Relaxed surfaces of CoNi2Si6 (P-3m1)

Miller indices refer to the conventional cell with roughly a = 3.8 Å, c = 9.3 Å. A slab's termination, or an adsorbate's site, needn't be the most stable one. Unless it was free, the lattice is the bulk crystal's, which may come from another functional.

A (0001) slab (1 Co, 2 Ni and 6 Si atoms), relaxed in r2SCAN:
9
Lattice="3.7728 0 0 -1.8864 3.2673 0 0 0 21.7426" pbc="T T F"
Si 0 2.178 7.11
Ni 1.886 1.089 7.77
Si 0 0 8.581
Si 1.886 1.089 10.127
Co 0 0 10.871
Si 0 2.178 11.615
Si 0 0 13.162
Ni 0 2.178 13.973
Si 1.886 1.089 14.633

A (0001) slab with H added as an adsorbate (3 Co, 1 H, 6 Ni and 18 Si atoms), relaxed in r2SCAN with the first 15 atoms held:
28
Lattice="0 6.5347 0 -5.6592 3.2673 0 0 0 21.7426" pbc="T T F"
Si -3.773 2.178 5.86
Si 0 2.178 5.86
Si -1.886 5.446 5.86
Ni -1.886 1.089 6.52
Ni -3.773 4.356 6.52
Ni 0 4.356 6.52
Si 0 0 7.331
Si -1.886 3.267 7.331
Si -3.773 6.535 7.331
Si -1.886 1.089 8.877
Si -3.773 4.356 8.877
Si 0 4.356 8.877
Co 0 0 9.621
Co -1.886 3.267 9.621
Co -3.773 6.535 9.621
Si -0.001 2.179 10.365
Si -1.886 5.446 10.365
Si -3.773 8.712 10.365
Si -5.652 3.271 11.931
Si -1.893 3.271 11.931
Si -3.773 6.527 11.931
Ni -0.012 2.185 12.677
Ni -1.874 5.453 12.677
Ni -3.773 8.699 12.677
Si -1.886 1.089 13.376
Si -3.773 4.356 13.391
Si 0 4.356 13.376
H -3.773 4.357 14.883

A (0001) slab with H added as an adsorbate (3 Co, 1 H, 6 Ni and 18 Si atoms), relaxed in r2SCAN with the first 15 atoms held:
28
Lattice="0 6.5347 0 -5.6592 3.2673 0 0 0 21.7426" pbc="T T F"
Si -3.773 2.178 5.86
Si 0 2.178 5.86
Si -1.886 5.446 5.86
Ni -1.886 1.089 6.52
Ni -3.773 4.356 6.52
Ni 0 4.356 6.52
Si 0 0 7.331
Si -1.886 3.267 7.331
Si -3.773 6.535 7.331
Si -1.886 1.089 8.877
Si -3.773 4.356 8.877
Si 0 4.356 8.877
Co 0 0 9.621
Co -1.886 3.267 9.621
Co -3.773 6.535 9.621
Si 0 2.185 10.373
Si -1.89 5.441 10.362
Si -3.769 8.708 10.362
Si 0 0.04 11.906
Si -1.882 3.251 11.905
Si -3.777 6.518 11.905
Ni -1.883 5.428 12.702
Ni -3.777 8.695 12.702
Ni 0 2.167 12.799
Si 0 4.402 13.348
Si -3.746 4.308 13.382
Si -1.914 7.575 13.382
H 0 3.052 14.232

A (0001) slab with S added as an adsorbate (3 Co, 6 Ni, 1 S and 18 Si atoms), relaxed in r2SCAN with the first 15 atoms held:
28
Lattice="0 6.5347 0 -5.6592 3.2673 0 0 0 21.7426" pbc="T T F"
Si -3.773 2.178 5.86
Si 0 2.178 5.86
Si -1.886 5.446 5.86
Ni -1.886 1.089 6.52
Ni -3.773 4.356 6.52
Ni 0 4.356 6.52
Si 0 0 7.331
Si -1.886 3.267 7.331
Si -3.773 6.535 7.331
Si -1.886 1.089 8.877
Si -3.773 4.356 8.877
Si 0 4.356 8.877
Co 0 0 9.621
Co -1.886 3.267 9.621
Co -3.773 6.535 9.621
Si -5.654 5.441 10.42
Si -1.887 5.455 10.351
Si -3.778 8.708 10.42
Si -5.653 3.277 11.904
Si -1.887 3.276 11.903
Si -3.779 6.544 11.905
Ni -1.886 5.498 12.622
Ni -5.63 5.448 12.806
Ni -3.802 8.715 12.806
Si -1.886 1.149 13.401
Si -3.698 4.356 13.521
Si -0.075 4.356 13.521
S -1.884 5.03 14.855

A (0001) slab with S added as an adsorbate (3 Co, 6 Ni, 1 S and 18 Si atoms), relaxed in r2SCAN with the first 15 atoms held:
28
Lattice="0 6.5347 0 -5.6592 3.2673 0 0 0 21.7426" pbc="T T F"
Si -3.773 2.178 5.86
Si 0 2.178 5.86
Si -1.886 5.446 5.86
Ni -1.886 1.089 6.52
Ni -3.773 4.356 6.52
Ni 0 4.356 6.52
Si 0 0 7.331
Si -1.886 3.267 7.331
Si -3.773 6.535 7.331
Si -1.886 1.089 8.877
Si -3.773 4.356 8.877
Si 0 4.356 8.877
Co 0 0 9.621
Co -1.886 3.267 9.621
Co -3.773 6.535 9.621
Si -3.769 2.18 10.413
Si 0 2.178 10.365
Si -1.89 5.447 10.413
Si 0 0.002 11.902
Si -1.887 3.266 11.906
Si -3.772 6.533 11.906
Ni 0 2.142 12.652
Ni -1.872 5.447 12.788
Ni -3.787 8.714 12.788
Si -3.755 4.356 13.435
Si -1.904 7.623 13.435
Si 0 4.332 13.53
S 0 2.632 14.889

A (0001) slab with S added as an adsorbate (3 Co, 6 Ni, 1 S and 18 Si atoms), relaxed in r2SCAN with the first 15 atoms held:
28
Lattice="0 6.5347 0 -5.6592 3.2673 0 0 0 21.7426" pbc="T T F"
Si -3.773 2.178 5.86
Si 0 2.178 5.86
Si -1.886 5.446 5.86
Ni -1.886 1.089 6.52
Ni -3.773 4.356 6.52
Ni 0 4.356 6.52
Si 0 0 7.331
Si -1.886 3.267 7.331
Si -3.773 6.535 7.331
Si -1.886 1.089 8.877
Si -3.773 4.356 8.877
Si 0 4.356 8.877
Co 0 0 9.621
Co -1.886 3.267 9.621
Co -3.773 6.535 9.621
Si 0 2.178 10.318
Si -3.773 2.178 10.433
Si -1.886 5.446 10.433
Si -1.901 3.276 11.912
Si -3.758 6.543 11.912
Si 0 6.518 11.912
Ni 0 2.178 12.545
Ni -3.773 2.178 12.836
Ni -1.886 5.446 12.836
Si -1.835 1.119 13.5
Si 0 4.297 13.5
Si -3.824 4.386 13.5
S 0 2.178 14.813

A (0001) slab (3 Co, 6 Ni and 18 Si atoms), relaxed in HSE06+D4 with the first 15 atoms held:
27
Lattice="0 6.5347 0 -5.6592 3.2673 0 0 0 21.7426" pbc="T T F"
Si -3.773 2.178 5.86
Si 0 2.178 5.86
Si -1.886 5.446 5.86
Ni -1.886 1.089 6.52
Ni -3.773 4.356 6.52
Ni 0 4.356 6.52
Si 0 0 7.331
Si -1.886 3.267 7.331
Si -3.773 6.535 7.331
Si -1.886 1.089 8.877
Si -3.773 4.356 8.877
Si 0 4.356 8.877
Co 0 0 9.621
Co -1.886 3.267 9.621
Co -3.773 6.535 9.621
Si -3.773 2.178 10.356
Si 0 2.178 10.356
Si -1.886 5.446 10.356
Si 0 0 11.884
Si -1.886 3.267 11.884
Si -3.773 6.535 11.884
Ni -3.773 2.178 12.688
Ni 0 2.178 12.688
Ni -1.886 5.446 12.688
Si -1.886 1.089 13.322
Si -3.773 4.356 13.322
Si 0 4.356 13.322

A (0001) slab with H added as an adsorbate (3 Co, 1 H, 6 Ni and 18 Si atoms), relaxed in HSE06+D4 with the first 15 atoms held:
28
Lattice="0 6.5347 0 -5.6592 3.2673 0 0 0 21.7426" pbc="T T F"
Si -3.773 2.178 5.86
Si 0 2.178 5.86
Si -1.886 5.446 5.86
Ni -1.886 1.089 6.52
Ni -3.773 4.356 6.52
Ni 0 4.356 6.52
Si 0 0 7.331
Si -1.886 3.267 7.331
Si -3.773 6.535 7.331
Si -1.886 1.089 8.877
Si -3.773 4.356 8.877
Si 0 4.356 8.877
Co 0 0 9.621
Co -1.886 3.267 9.621
Co -3.773 6.535 9.621
Si -3.773 2.178 10.296
Si 0 2.178 10.296
Si -1.886 5.446 10.296
Si -5.651 3.272 11.893
Si -1.894 3.272 11.893
Si -3.773 6.525 11.893
Ni -0.012 2.185 12.608
Ni -1.874 5.453 12.608
Ni -3.773 8.699 12.608
Si -1.886 1.089 13.266
Si -3.773 4.356 13.256
Si 0 4.356 13.266
H -3.773 4.357 14.744

A (0001) slab with S added as an adsorbate (3 Co, 6 Ni, 1 S and 18 Si atoms), relaxed in HSE06+D4 with the first 15 atoms held:
28
Lattice="0 6.5347 0 -5.6592 3.2673 0 0 0 21.7426" pbc="T T F"
Si -3.773 2.178 5.86
Si 0 2.178 5.86
Si -1.886 5.446 5.86
Ni -1.886 1.089 6.52
Ni -3.773 4.356 6.52
Ni 0 4.356 6.52
Si 0 0 7.331
Si -1.886 3.267 7.331
Si -3.773 6.535 7.331
Si -1.886 1.089 8.877
Si -3.773 4.356 8.877
Si 0 4.356 8.877
Co 0 0 9.621
Co -1.886 3.267 9.621
Co -3.773 6.535 9.621
Si -1.886 5.456 10.313
Si -5.654 5.439 10.392
Si -3.778 8.706 10.392
Si -5.647 3.277 11.875
Si -1.886 3.272 11.869
Si -3.785 6.544 11.875
Ni -1.886 5.499 12.558
Ni -5.631 5.448 12.774
Ni -3.801 8.715 12.774
Si -1.886 1.142 13.338
Si -3.681 4.364 13.451
Si -0.092 4.364 13.451
S -1.885 5.036 14.773

A (0001) slab with S added as an adsorbate (3 Co, 6 Ni, 1 S and 18 Si atoms), relaxed in HSE06+D4 with the first 15 atoms held:
28
Lattice="0 6.5347 0 -5.6592 3.2673 0 0 0 21.7426" pbc="T T F"
Si -3.773 2.178 5.86
Si 0 2.178 5.86
Si -1.886 5.446 5.86
Ni -1.886 1.089 6.52
Ni -3.773 4.356 6.52
Ni 0 4.356 6.52
Si 0 0 7.331
Si -1.886 3.267 7.331
Si -3.773 6.535 7.331
Si -1.886 1.089 8.877
Si -3.773 4.356 8.877
Si 0 4.356 8.877
Co 0 0 9.621
Co -1.886 3.267 9.621
Co -3.773 6.535 9.621
Si 0 2.178 10.275
Si -3.773 2.178 10.405
Si -1.886 5.446 10.405
Si -1.904 3.278 11.88
Si -3.755 6.545 11.88
Si 0 6.514 11.88
Ni 0 2.178 12.477
Ni -3.773 2.178 12.81
Ni -1.886 5.446 12.81
Si -1.82 1.128 13.431
Si 0 4.279 13.431
Si -3.84 4.395 13.431
S 0 2.178 14.728
